Relaxed point defects in KScSe2 (P63/mmc)

Each is one defect in a periodic cell, named by the atoms that it adds and removes. Nearby atoms may have rearranged, and its site needn't be the most stable one. Unless it was free, the lattice is the bulk crystal's, which may come from another functional.

One Se vacancy (K14Sc14Se27, charge +2), relaxed in r2SCAN:
55
Lattice="7.9801 6.911 0 -1.995 10.3664 0 0 0 15.1623" pbc="T T T"
Sc 0.008 6.908 0.008
Sc 3.993 6.921 0.009
Sc 1.991 10.36 0.007
Sc 3.992 13.823 0.02
Se 0.011 4.591 1.468
Se 3.99 4.621 1.489
Se 1.999 8.063 1.495
Se 6.001 8.079 1.47
Se -0.013 11.519 1.467
Se 3.985 11.507 1.49
Se 6.004 14.972 1.489
K 0.01 2.301 3.745
K 1.959 5.765 3.747
K 6.033 5.798 3.7
K 0.029 9.247 3.749
K 4 9.179 3.749
K 6 12.616 3.701
K 1.941 12.69 3.699
Se 4.106 4.688 6.038
Se 3.868 11.57 6.041
Se 6.009 14.84 6.044
Se 1.998 8.066 6.135
Se 0.006 4.515 6.219
Se 6.067 8.115 6.219
Se -0.08 11.567 6.219
Sc 2.249 3.619 7.414
Sc 5.728 10.508 7.42
Sc 5.993 16.984 7.416
Sc 0.061 6.842 7.605
Sc 4.028 6.989 7.604
Sc 1.905 10.36 7.61
Sc 3.99 13.822 7.629
Se 2.028 5.711 9.075
Se 6.048 5.791 9.06
Se -0.061 9.214 9.07
Se 4.012 9.262 9.062
Se 5.979 12.602 9.056
Se 1.938 12.715 9.061
K 4.017 4.614 11.438
K 1.993 8.061 11.411
K 3.973 11.542 11.435
K 5.97 14.952 11.435
K 0.009 4.673 11.474
K 5.925 8.035 11.47
K 0.059 11.479 11.472
Se -0.001 2.303 13.626
Se 2.007 5.767 13.681
Se 5.984 5.754 13.691
Se -0.001 9.201 13.679
Se 3.978 9.22 13.678
Se 1.999 12.673 13.691
Se 5.981 12.674 13.69
Sc 2.004 3.459 15.153
Sc -1.994 10.359 15.152
Sc 5.98 10.371 15.152

One Se vacancy (K14Sc14Se27, charge +1, atomic moments summing to 0.4 μB), relaxed in r2SCAN:
55
Lattice="7.9801 6.911 0 -1.995 10.3664 0 0 0 15.1623" pbc="T T T"
Sc 3.991 13.824 0.005
Se 0.007 4.603 1.47
Se 3.992 4.613 1.479
Se 2 8.062 1.477
Se 5.994 8.067 1.472
Se 0.001 11.52 1.471
Se 3.991 11.514 1.477
Se 5.994 14.974 1.48
K 6.005 5.777 3.74
K 5.994 12.643 3.743
K 1.974 12.681 3.742
K 0.006 2.301 3.759
K 1.976 5.766 3.765
K 0.017 9.229 3.764
K 4 9.197 3.767
Se 4.051 4.644 6.069
Se 2 8.067 6.119
Se 3.935 11.551 6.073
Se 5.988 14.912 6.069
Se 0.002 4.563 6.168
Se 6.03 8.081 6.167
Se -0.034 11.54 6.155
Sc 2.138 3.54 7.485
Sc 5.846 10.44 7.494
Sc 5.997 17.115 7.49
Sc 0.028 6.892 7.594
Sc 4.003 6.943 7.597
Sc 1.957 10.364 7.605
Sc 3.988 13.819 7.616
Se 1.988 5.733 9.077
Se 6.017 5.785 9.072
Se -0.023 9.229 9.085
Se 4.009 9.222 9.08
Se 5.992 12.634 9.068
Se 1.962 12.688 9.078
K 0.004 4.611 11.404
K 4.005 4.62 11.411
K 1.995 8.061 11.402
K 5.985 8.067 11.407
K 0 11.515 11.409
K 3.978 11.532 11.411
K 5.978 14.96 11.411
Se 0 2.304 13.655
Se 1.994 5.761 13.68
Se 5.989 5.762 13.684
Se -0.001 9.214 13.676
Se 3.988 9.216 13.677
Se 1.993 12.673 13.683
Se 5.983 12.666 13.684
Sc 2 3.458 15.155
Sc 0.001 6.911 15.159
Sc 3.993 6.915 15.159
Sc -1.99 10.364 15.156
Sc 1.995 10.364 15.159
Sc 5.985 10.366 15.156

One Sc vacancy (K14Sc13Se28, charge -3), relaxed in r2SCAN:
55
Lattice="7.9801 6.911 0 -1.995 10.3664 0 0 0 15.1623" pbc="T T T"
Sc 6.026 10.289 0.005
Sc 1.901 10.373 0.008
Sc 4.04 13.9 0.012
Se 3.995 11.518 1.439
Se 0.023 4.593 1.488
Se 3.994 4.634 1.489
Se 1.973 8.051 1.491
Se 5.869 8.134 1.545
Se 5.981 14.845 1.548
Se 0.128 11.59 1.554
K 0.008 2.247 3.638
K 6.026 5.797 3.642
K -0.051 9.235 3.641
K 1.996 5.757 3.699
K 3.902 9.264 3.712
K 5.989 12.575 3.714
K 2.09 12.725 3.716
Se 0.008 4.594 6.093
Se 4.001 4.619 6.095
Se 1.984 8.063 6.093
Se 5.99 8.072 6.093
Se 0.008 11.512 6.092
Se 3.994 11.518 6.122
Se 5.979 14.973 6.093
Sc 0 -0.001 7.58
Sc 1.998 3.444 7.571
Sc -0.012 6.913 7.571
Sc 3.998 6.92 7.571
Sc 1.987 10.358 7.586
Sc 5.997 10.365 7.587
Sc 3.988 13.834 7.588
Se 1.992 5.76 9.036
Se 0.006 2.305 9.066
Se 5.976 5.765 9.066
Se -0.005 9.205 9.066
Se 4.001 9.214 9.065
Se 1.985 12.659 9.064
Se 5.977 12.683 9.067
K 3.895 4.553 11.442
K -0.002 4.702 11.445
K 2.082 8.014 11.446
K 6.036 8.043 11.517
K -0.041 11.48 11.516
K 3.988 11.521 11.461
K 5.977 15.031 11.519
Se 0.005 2.432 13.611
Se 5.858 5.688 13.604
Se 0.114 9.143 13.613
Se 1.991 5.759 13.72
Se 4.013 9.226 13.668
Se 1.988 12.644 13.669
Se 5.964 12.686 13.67
Sc 1.945 3.377 15.147
Sc 4.084 6.904 15.15
Sc -0.039 6.989 15.154

One Sc vacancy (K14Sc13Se28, charge -2, atomic moments summing to 0.6 μB), relaxed in r2SCAN:
55
Lattice="7.9801 6.911 0 -1.995 10.3664 0 0 0 15.1623" pbc="T T T"
Sc 1.961 3.393 0.004
Sc 4.07 6.917 0.017
Sc 6.007 10.297 0.025
Se 4.004 11.534 1.45
Se 0.016 4.601 1.494
Se 4 4.614 1.493
Se 1.98 8.053 1.482
Se 5.894 8.114 1.526
Se 0.131 11.575 1.536
Se 5.983 14.83 1.524
K 0.012 2.25 3.676
K 2.005 5.755 3.737
K 6.03 5.785 3.678
K -0.039 9.223 3.678
K 3.932 9.256 3.743
K 5.991 12.585 3.761
K 2.077 12.707 3.758
Se 0.008 4.592 6.095
Se 4.004 4.62 6.092
Se 1.987 8.066 6.088
Se 5.99 8.07 6.091
Se 0.009 11.512 6.091
Se 3.993 11.517 6.12
Se 5.979 14.97 6.092
Sc 0 0 7.579
Sc 2.001 3.446 7.57
Sc -0.007 6.914 7.57
Sc 3.996 6.921 7.572
Sc 1.99 10.356 7.586
Sc 5.993 10.364 7.588
Sc 3.984 13.832 7.588
Se 1.992 5.76 9.039
Se 0.006 2.307 9.066
Se 5.976 5.766 9.068
Se -0.005 9.208 9.067
Se 3.999 9.211 9.071
Se 1.982 12.657 9.066
Se 5.977 12.686 9.064
K 3.908 4.57 11.401
K -0.005 4.693 11.397
K 2.053 8.022 11.417
K 3.98 11.523 11.422
K 6.025 8.055 11.481
K -0.045 11.492 11.48
K 5.973 15.028 11.483
Se 0.003 2.448 13.634
Se 5.855 5.703 13.622
Se 0.091 9.163 13.632
Se 1.981 5.743 13.709
Se 4.005 9.225 13.677
Se 1.985 12.663 13.666
Se 5.969 12.677 13.664
Sc -0.022 6.981 15.134
Sc 1.915 10.361 15.141
Sc 4.024 13.885 15.154

One interstitial Se atom (K14Sc14Se29, charge -2), relaxed in r2SCAN:
57
Lattice="7.9801 6.911 0 -1.995 10.3664 0 0 0 15.1623" pbc="T T T"
Se 0 11.51 1.186
Se 0.008 4.641 1.424
Se 4.014 4.644 1.414
Se 2.003 8.033 1.409
Se 5.948 8.072 1.401
Se 4.019 11.505 1.425
Se 5.963 14.969 1.424
K 2.048 5.54 3.792
K 6.136 5.929 3.788
K 0.011 8.655 3.784
K 3.771 9.27 3.788
K 7.349 9.554 3.784
Se -0.008 11.626 3.8
K 6.005 12.691 3.79
K 2.593 13.031 3.786
Se 0.007 4.631 6.158
Se 4.017 4.639 6.165
Se 1.998 8.031 6.165
Se 5.947 8.071 6.174
Se 4.018 11.502 6.15
Se 5.967 14.967 6.152
Se 0.004 11.502 6.398
Sc -0.007 6.901 7.646
Sc 3.989 6.907 7.647
Sc 5.985 10.362 7.644
Sc 3.986 13.814 7.648
Sc 2.005 3.472 7.673
Sc 7.961 6.899 7.684
Sc 2.01 10.333 7.676
Se -0.023 2.32 9.135
Se 5.964 5.737 9.137
Se 1.994 5.768 9.137
Se -0.013 9.165 9.148
Se 4.007 9.192 9.146
Se 2.024 12.666 9.134
Se 5.976 12.663 9.122
K -0.008 4.626 11.369
K 3.977 4.6 11.37
K 5.995 8.047 11.372
K 2.004 8.063 11.37
K 0 11.51 11.371
K 4.003 11.504 11.372
K 5.962 14.955 11.371
Se -0.025 2.322 13.609
Se 5.963 5.741 13.606
Se 1.992 5.766 13.601
Se -0.013 9.17 13.596
Se 4.002 9.198 13.598
Se 2.025 12.668 13.607
Se 5.98 12.668 13.621
Sc 2.005 3.474 15.077
Sc -0.007 6.905 15.094
Sc 3.991 6.909 15.091
Sc 7.963 6.905 15.057
Sc 2.005 10.342 15.063
Sc 5.988 10.366 15.093
Sc 3.983 13.818 15.092

One interstitial Se atom (K14Sc14Se29, charge -1, atomic moments summing to 0.7 μB), relaxed in r2SCAN:
57
Lattice="7.9801 6.911 0 -1.995 10.3664 0 0 0 15.1623" pbc="T T T"
Se 0.003 11.518 1.207
Se 0.008 4.642 1.419
Se 4.015 4.639 1.41
Se 2.005 8.029 1.412
Se 5.947 8.066 1.403
Se 4.022 11.498 1.422
Se 5.956 14.964 1.424
K 2.053 5.539 3.791
K 6.128 5.925 3.789
K 0.014 8.626 3.788
K 3.775 9.261 3.789
K 7.353 9.549 3.787
Se -0.009 11.596 3.797
K 6.003 12.685 3.79
K 2.588 13.026 3.788
Se 0.008 4.636 6.164
Se 4.016 4.637 6.17
Se 2.003 8.027 6.166
Se 5.949 8.065 6.175
Se 4.023 11.497 6.155
Se 5.957 14.963 6.154
Se 0.005 11.513 6.377
Sc -0.009 6.914 7.643
Sc 3.989 6.91 7.648
Sc 5.991 10.361 7.645
Sc 3.984 13.809 7.645
Sc 2.006 3.491 7.665
Sc 7.948 6.895 7.668
Sc 2.023 10.329 7.661
Se -0.012 2.315 9.121
Se 5.967 5.74 9.128
Se 1.987 5.772 9.131
Se -0.011 9.189 9.129
Se 4.006 9.202 9.137
Se 2.012 12.662 9.12
Se 5.981 12.666 9.112
K -0.011 4.616 11.369
K 3.977 4.597 11.369
K 1.996 8.07 11.37
K 5.995 8.051 11.37
K 0 11.513 11.37
K 3.997 11.515 11.37
K 5.975 14.961 11.37
Se -0.013 2.316 13.618
Se 5.966 5.743 13.611
Se 1.986 5.771 13.606
Se -0.013 9.191 13.612
Se 4.004 9.205 13.605
Se 2.012 12.664 13.621
Se 5.982 12.669 13.628
Sc 2.004 3.492 15.081
Sc -0.008 6.915 15.097
Sc 3.988 6.911 15.092
Sc 7.949 6.9 15.074
Sc 2.019 10.334 15.079
Sc 5.994 10.364 15.094
Sc 3.983 13.813 15.095

One interstitial K atom (K15Sc14Se28, charge +1), relaxed in r2SCAN:
57
Lattice="7.9801 6.911 0 -1.995 10.3664 0 0 0 15.1623" pbc="T T T"
Se 3.929 4.563 1.403
Se -0.008 4.684 1.404
Se 2.067 8.035 1.405
Se 6.002 8.053 1.494
Se -0.016 11.51 1.493
Se 3.991 11.52 1.48
Se 5.988 14.993 1.493
K 0 0 3.779
K -0.006 2.807 3.768
K 5.552 5.504 3.767
K 1.995 5.76 3.774
K 0.438 8.967 3.768
K 4.051 9.224 3.773
K 1.971 12.616 3.773
K 5.948 12.718 3.773
Se 3.933 4.565 6.141
Se -0.007 4.681 6.141
Se 2.066 8.037 6.14
Se 5.999 8.05 6.057
Se -0.015 11.513 6.058
Se 3.99 11.52 6.068
Se 5.991 14.99 6.056
Sc -0.001 -0.001 7.597
Sc 1.969 3.455 7.61
Sc 0.014 6.934 7.61
Sc 4.001 6.889 7.611
Sc 2.013 10.37 7.572
Sc 5.972 10.381 7.571
Sc 3.983 13.805 7.572
Se -0.025 2.302 9.045
Se 5.994 5.742 9.047
Se 0.007 9.235 9.045
Se 4.002 9.217 9.045
Se 1.984 12.658 9.045
Se 5.975 12.684 9.043
Se 1.991 5.759 9.088
K -0.024 4.609 11.351
K 3.996 4.591 11.352
K 2.004 8.081 11.352
K 5.974 8.05 11.351
K -0.011 11.533 11.351
K 3.988 11.521 11.351
K 5.999 14.975 11.351
Se 1.991 5.759 13.622
Se -0.028 2.303 13.659
Se 5.994 5.741 13.658
Se 0.007 9.237 13.66
Se 4 9.218 13.66
Se 1.984 12.659 13.66
Se 5.973 12.683 13.661
Sc -0.001 0.001 15.114
Sc 1.966 3.451 15.099
Sc 0.01 6.937 15.099
Sc 4.005 6.891 15.099
Sc 2.011 10.372 15.137
Sc 5.971 10.381 15.137
Sc 3.982 13.805 15.136

One interstitial Sc atom (K14Sc15Se28, charge +3), relaxed in r2SCAN:
57
Lattice="7.9801 6.911 0 -1.995 10.3664 0 0 0 15.1623" pbc="T T T"
Sc 1.96 10.507 0.042
Sc 3.898 13.902 0.009
Sc 7.956 7.027 0.098
Sc -0.052 7.093 0.105
Se 5.874 8.165 1.443
Se 4.042 11.631 1.436
Se -0.01 4.722 1.534
Se 3.94 4.722 1.525
Se 1.822 8.379 1.685
Se -0.035 11.483 1.805
Se 6.11 15.22 1.8
K 1.958 3.53 3.789
K 5.848 5.91 3.788
K 2.079 6.291 3.788
K 7.432 9.198 3.79
Sc -0.098 9.435 3.798
K 3.995 9.41 3.788
K 2.486 12.666 3.787
K 6.017 12.745 3.789
Se -0.041 11.485 5.777
Se 6.1 15.219 5.786
Se 1.807 8.387 5.885
Se -0.012 4.721 6.044
Se 3.941 4.723 6.055
Se 5.873 8.165 6.139
Se 4.037 11.631 6.137
Sc 7.955 7.027 7.485
Sc -0.057 7.091 7.474
Sc 1.961 10.511 7.538
Sc 1.934 3.684 7.596
Sc 3.987 7.023 7.595
Sc 5.967 10.488 7.609
Sc 3.903 13.9 7.567
Se 0.011 2.406 8.996
Se 1.926 5.948 8.988
Se 5.975 5.859 8.973
Se 3.91 9.326 9.029
Se -0.047 9.362 8.965
Se 1.918 12.814 8.987
Se 5.964 12.863 8.986
K -0.052 4.745 11.372
K 3.946 4.766 11.371
K 1.906 8.219 11.37
K 5.961 8.177 11.371
K -0.02 11.622 11.369
K 3.955 11.671 11.37
K 5.968 15.134 11.371
Se 0.016 2.403 13.745
Se 3.911 9.327 13.711
Se 1.928 5.947 13.751
Se 5.98 5.859 13.768
Se -0.049 9.363 13.775
Se 1.919 12.811 13.753
Se 5.964 12.863 13.759
Sc 1.935 3.683 15.145
Sc 3.988 7.023 15.148
Sc 5.971 10.484 15.13

One interstitial Sc atom (K14Sc15Se28, charge +2, atomic moments summing to 0.7 μB), relaxed in r2SCAN:
57
Lattice="7.9801 6.911 0 -1.995 10.3664 0 0 0 15.1623" pbc="T T T"
Sc 1.971 10.505 0.024
Sc 3.963 13.94 0.038
Sc 7.938 7.019 0.079
Sc -0.048 7.087 0.065
Se 5.867 8.168 1.436
Se 4.051 11.623 1.439
Se -0.007 4.72 1.524
Se 3.939 4.732 1.535
Se 1.874 8.309 1.558
Se -0.035 11.537 1.739
Se 6.039 15.148 1.664
K 1.954 3.549 3.788
K 5.923 5.904 3.788
K 2.019 6.329 3.788
K 7.429 9.19 3.79
K 3.914 9.382 3.788
Sc -0.159 9.604 3.801
K 2.475 12.657 3.787
K 6.03 12.771 3.788
Se -0.039 11.542 5.844
Se 6.038 15.151 5.914
Se 3.937 4.732 6.043
Se 1.866 8.314 6.014
Se -0.009 4.721 6.054
Se 5.865 8.168 6.142
Se 4.048 11.624 6.139
Sc 7.935 7.02 7.503
Sc -0.05 7.088 7.512
Sc 3.96 13.939 7.54
Sc 1.955 3.669 7.601
Sc 3.939 7.04 7.585
Sc 1.97 10.507 7.556
Sc 5.976 10.487 7.617
Se 0.015 2.398 9.006
Se 1.933 5.91 9.026
Se 5.96 5.871 8.99
Se -0.052 9.371 8.993
Se 1.944 12.816 8.983
Se 5.961 12.84 9.019
Se 3.921 9.334 9.052
K -0.054 4.722 11.37
K 3.959 4.751 11.371
K 1.909 8.2 11.37
K 5.964 8.179 11.371
K 0.003 11.642 11.371
K 3.953 11.678 11.37
K 5.957 15.135 11.371
Se 0.016 2.397 13.736
Se 1.934 5.909 13.715
Se 3.922 9.336 13.688
Se -0.051 9.372 13.748
Se 5.963 12.84 13.722
Se 5.962 5.872 13.752
Se 1.945 12.816 13.759
Sc 1.956 3.668 15.139
Sc 5.977 10.487 15.124
Sc 3.939 7.042 15.156

Se in place of one K atom (K13Sc14Se29, charge +1), loosely relaxed in r2SCAN:
56
Lattice="7.9801 6.911 0 -1.995 10.3664 0 0 0 15.1623" pbc="T T T"
Sc 2.054 3.376 0.021
Sc 5.884 10.251 0.013
Sc 2.005 10.387 0.001
Sc 4.012 13.804 0.007
Se 5.95 8.011 1.445
Se 4.015 4.584 1.475
Se 1.991 8.084 1.478
Se -0.028 11.492 1.459
Se 3.965 11.5 1.492
Se 6.003 14.968 1.473
Se -0.013 4.377 1.746
Se 0.492 3.084 3.793
K 6.069 5.828 3.782
K 2.138 5.862 3.782
K 4.124 9.232 3.783
K -0.036 9.288 3.782
K 1.879 12.678 3.784
K 5.897 12.693 3.783
Se -0.018 4.377 5.829
Se 4.009 4.586 6.093
Se 5.946 8.01 6.121
Se 1.99 8.08 6.091
Se -0.04 11.494 6.107
Se 3.963 11.503 6.08
Se 6 14.965 6.093
Sc 2.054 3.375 7.551
Sc 3.975 6.863 7.583
Sc 7.92 6.921 7.58
Sc 0.011 7.109 7.625
Sc 5.876 10.245 7.561
Sc 2.003 10.385 7.565
Sc 4.007 13.809 7.562
Se 6.062 12.619 8.934
Se -0.02 2.314 9.019
Se 1.913 5.716 8.97
Se 5.968 5.718 9.086
Se 3.947 9.186 9.081
Se -0.017 9.255 9.093
Se 2.009 12.66 9.071
K -0.019 4.583 11.365
K 3.918 4.626 11.365
K 1.972 8.001 11.366
K 5.995 8.049 11.365
K 4.051 11.526 11.365
K -0.02 11.551 11.366
K 5.966 14.891 11.364
Se 5.971 5.718 13.65
Se -0.014 9.244 13.639
Se -0.018 2.316 13.71
Se 3.959 9.187 13.652
Se 2.008 12.664 13.658
Se 1.915 5.714 13.759
Se 6.066 12.619 13.791
Sc 3.975 6.865 15.149
Sc 0.014 7.1 15.112
Sc 7.928 6.925 15.151

Se in place of one K atom (K13Sc14Se29, charge -1), loosely relaxed in r2SCAN:
56
Lattice="7.9801 6.911 0 -1.995 10.3664 0 0 0 15.1623" pbc="T T T"
Se 0 4.568 1.266
Se 4.013 4.594 1.435
Se 6.001 8.04 1.382
Se 2.013 8.08 1.449
Se -0.022 11.493 1.369
Se 3.956 11.509 1.435
Se 6.003 14.969 1.42
K 2.132 5.877 3.729
K 5.815 12.768 3.73
K 6.072 5.859 3.762
K -0.023 9.305 3.758
K 4.323 9.304 3.769
K 1.632 12.74 3.77
Se 0 3.735 4.036
Se 4.006 4.551 6.124
Se 2.011 8.04 6.098
Se 3.976 11.472 6.125
Se 6.01 14.941 6.116
Se 5.986 7.999 6.191
Se -0.005 11.455 6.201
Se 0.009 4.445 6.348
Sc 3.995 6.84 7.597
Sc 0.018 6.94 7.605
Sc 1.99 10.323 7.595
Sc 4.012 13.77 7.587
Sc 5.975 17.251 7.628
Sc 2.068 3.334 7.672
Sc 5.909 10.248 7.664
Se 1.982 5.703 9.073
Se 5.979 5.685 9.093
Se 3.947 9.135 9.118
Se 0.003 9.158 9.102
Se 2.045 12.604 9.122
Se 6.006 12.626 9.061
Se -0.007 2.226 9.15
K -0.001 4.58 11.37
K 3.98 4.575 11.365
K 1.979 8.005 11.377
K 5.965 8 11.376
K 0.02 11.464 11.377
K 4.026 11.475 11.376
K 5.973 14.928 11.366
Se -0.008 2.267 13.589
Se 2.012 5.742 13.625
Se 5.976 5.72 13.626
Se -0.004 9.182 13.616
Se 3.968 9.185 13.619
Se 2.007 12.648 13.613
Se 5.979 12.661 13.634
Sc 1.998 3.422 15.092
Sc 0.021 6.897 15.11
Sc 4.005 6.903 15.124
Sc 5.969 10.333 15.095
Sc 1.975 10.357 15.117
Sc 3.988 13.799 15.123
Sc 5.982 17.272 15.098

Se in place of one K atom (K13Sc14Se29, charge -3), loosely relaxed in r2SCAN:
56
Lattice="7.9801 6.911 0 -1.995 10.3664 0 0 0 15.1623" pbc="T T T"
Se 0.004 4.651 1.183
Se 6.025 8.054 1.273
Se -0.028 11.514 1.27
Se 3.983 4.637 1.445
Se 3.979 11.535 1.445
Se 6.001 14.969 1.44
Se 2.006 8.076 1.479
Se -0.027 2.684 3.789
K 1.758 5.512 3.776
K 6.102 5.961 3.782
K 4.441 9.252 3.785
K -0.098 9.451 3.775
K 6.18 12.422 3.777
K 1.556 12.725 3.784
Se 3.985 4.622 6.12
Se 2.005 8.061 6.076
Se 3.981 11.519 6.121
Se 6.003 14.957 6.114
Se 6.018 8.036 6.292
Se -0.023 11.499 6.293
Se 0.005 4.62 6.374
Sc 0.02 6.912 7.641
Sc 4.007 6.924 7.609
Sc 1.975 10.352 7.603
Sc 3.983 13.817 7.579
Sc 1.986 3.467 7.682
Sc -1.987 10.349 7.671
Sc 5.995 10.37 7.674
Se 5.973 5.717 9.114
Se 3.963 9.215 9.121
Se 2.023 12.664 9.107
Se 5.941 12.698 9.126
Se -0.009 2.294 9.193
Se 2.036 5.778 9.155
Se 0.011 9.191 9.156
K 4.013 4.575 11.355
K -0.011 4.662 11.362
K 5.932 8.025 11.357
K 2.006 8.075 11.36
K 0.04 11.53 11.363
K 3.983 11.508 11.36
K 5.98 14.994 11.357
Se -0.011 2.311 13.535
Se 5.969 5.728 13.607
Se 2.037 5.787 13.564
Se 0.014 9.21 13.566
Se 3.963 9.227 13.604
Se 2.021 12.678 13.619
Se 5.94 12.71 13.594
Sc -1.99 10.368 15.047
Sc 1.984 3.485 15.05
Sc 0.016 6.932 15.076
Sc 4.007 6.941 15.115
Sc 1.978 10.373 15.118
Sc 5.991 10.387 15.056
Sc 3.981 13.836 15.141

Se in place of one K atom (K13Sc14Se29, charge -2, atomic moments summing to 0.7 μB), relaxed in r2SCAN:
56
Lattice="7.9801 6.911 0 -1.995 10.3664 0 0 0 15.1623" pbc="T T T"
Se 0.004 4.637 1.225
Se 5.991 8.049 1.309
Se -0.004 11.5 1.296
Se 3.988 4.622 1.449
Se 3.981 11.53 1.448
Se 6.004 14.967 1.444
Se 2.003 8.066 1.468
Se -0.006 2.818 3.781
K 1.816 5.577 3.782
K 6.096 5.924 3.781
K 4.336 9.246 3.78
K -0.082 9.417 3.778
K 6.136 12.469 3.781
K 1.65 12.71 3.779
Se 3.987 4.617 6.115
Se 2.001 8.061 6.093
Se 3.982 11.522 6.114
Se 6.004 14.965 6.115
Se 0.005 4.627 6.328
Se 5.989 8.042 6.255
Se -0.002 11.495 6.26
Sc 1.997 3.456 7.649
Sc 0.013 6.93 7.64
Sc 3.991 6.914 7.612
Sc 1.994 10.356 7.604
Sc 5.978 10.37 7.647
Sc 3.99 13.822 7.573
Sc 5.982 17.268 7.644
Se 5.974 5.723 9.105
Se 2.016 5.771 9.132
Se 0.011 9.207 9.137
Se 3.973 9.214 9.114
Se 2.022 12.672 9.098
Se 5.947 12.695 9.111
Se -0.009 2.294 9.153
K -0.019 4.638 11.362
K 4.003 4.586 11.358
K 5.957 8.028 11.36
K 2.006 8.064 11.361
K 0.024 11.531 11.36
K 3.987 11.513 11.361
K 5.977 14.983 11.357
Se -0.007 2.298 13.575
Se 5.972 5.727 13.615
Se 2.019 5.778 13.588
Se 0.01 9.216 13.587
Se 3.974 9.216 13.609
Se 2.02 12.675 13.625
Se 5.946 12.703 13.613
Sc 1.998 3.466 15.073
Sc 0.015 6.938 15.081
Sc 3.993 6.919 15.112
Sc 1.997 10.362 15.119
Sc 5.977 10.377 15.076
Sc 3.988 13.83 15.149
Sc 5.979 17.271 15.079

Se in place of one Sc atom (K14Sc13Se29, charge -1), loosely relaxed in r2SCAN:
56
Lattice="7.9801 6.911 0 -1.995 10.3664 0 0 0 15.1623" pbc="T T T"
Sc 4.004 6.924 0.023
Sc -0.071 6.863 0.122
Sc 4.033 13.752 0.133
Se 6.042 8.079 1.399
Se -0.033 11.524 1.355
Se 0.039 4.524 1.473
Se 3.952 4.598 1.486
Se 1.995 8.056 1.506
Se 3.957 11.402 1.48
Se 5.972 14.502 1.751
K 0.039 2.244 3.737
K 6.025 5.726 3.696
K -0.061 9.198 3.697
K 1.993 12.637 3.738
K 1.959 5.75 3.759
K 4 9.137 3.759
K 5.98 12.367 3.873
Se 0.026 4.577 6.119
Se 3.994 4.602 6.07
Se 1.982 8.069 6.085
Se 6 8.057 6.077
Se 0.011 11.499 6.099
Se 3.96 11.487 6.118
Se 5.981 14.957 6.091
Sc 3.994 6.914 7.549
Sc 2.009 3.441 7.584
Sc -0.006 6.913 7.558
Sc 1.993 10.353 7.598
Sc 5.989 10.352 7.585
Sc 3.971 13.826 7.561
Sc 5.984 17.274 7.575
Se 2.023 5.781 9.028
Se 5.956 12.686 9.024
Se 0.002 2.313 9.059
Se 5.972 5.767 9.051
Se -0.016 9.208 9.071
Se 4.004 9.195 9.064
Se 1.988 12.665 9.078
K 0.005 4.905 11.275
K 3.986 4.629 11.409
K 1.993 8.122 11.375
K 4.026 11.515 11.39
K 5.942 14.995 11.392
K 6.05 8.073 11.453
K -0.047 11.543 11.456
Se 0.011 2.781 13.407
Se 3.977 9.21 13.642
Se 2.025 5.872 13.673
Se -0.069 9.168 13.736
Se 2.042 12.669 13.663
Se 5.947 12.733 13.686
Se 6.03 5.734 13.772
Sc 1.963 3.51 15.025
Sc 6.052 10.374 15.044
Se -1.977 10.312 15.086
Sc 1.984 10.359 15.145

Se in place of one Sc atom (K14Sc13Se29, charge -3), relaxed in r2SCAN:
56
Lattice="7.9801 6.911 0 -1.995 10.3664 0 0 0 15.1623" pbc="T T T"
Sc 1.951 3.473 0.038
Sc 6.054 10.342 0.039
Sc 4.072 13.991 0.035
Sc 3.953 7.018 0.113
Sc 2.038 10.528 0.133
Se 0.013 4.677 1.514
Se 3.99 4.687 1.545
Se 4.049 11.591 1.513
Se 1.916 8.126 1.557
Se 5.865 8.159 1.57
Se 0.133 11.629 1.569
Se 5.946 14.809 1.717
K 0.012 2.278 3.638
K 1.979 5.788 3.725
K 6.001 5.825 3.691
K -0.08 9.282 3.689
K 3.904 9.279 3.741
K 2.094 12.75 3.738
K 6.009 12.542 3.812
Se 0.019 4.563 6.103
Se 3.993 4.594 6.106
Se 5.995 8.048 6.103
Se 1.977 8.053 6.103
Se 0.003 11.497 6.114
Se 3.977 11.494 6.132
Se 5.968 14.957 6.12
Sc 1.993 3.416 7.581
Sc -0.019 6.892 7.565
Sc 3.99 6.896 7.565
Sc 1.986 10.333 7.601
Sc 6.001 10.328 7.575
Sc 3.971 13.807 7.589
Sc 5.986 17.255 7.605
Se 1.975 5.735 9.02
Se 5.965 12.616 9.027
Se 0.006 2.288 9.077
Se 5.944 5.745 9.071
Se 0.006 9.169 9.083
Se 4.026 9.191 9.05
Se 1.976 12.626 9.073
K 5.909 14.814 11.277
K 3.743 4.468 11.408
K -0.028 4.769 11.442
K 2.299 7.893 11.361
K 3.936 11.482 11.489
K 6.161 8.015 11.601
K -0.108 11.45 11.59
Se 0.609 9.147 13.531
Se 0.033 2.624 13.634
Se 5.51 5.697 13.573
Se 4.061 9.263 13.719
Se 2.003 12.705 13.726
Se 5.916 12.683 13.687
Se 1.922 5.819 13.769
Se 6.114 16.412 13.766
Sc -0.147 7.118 15.128
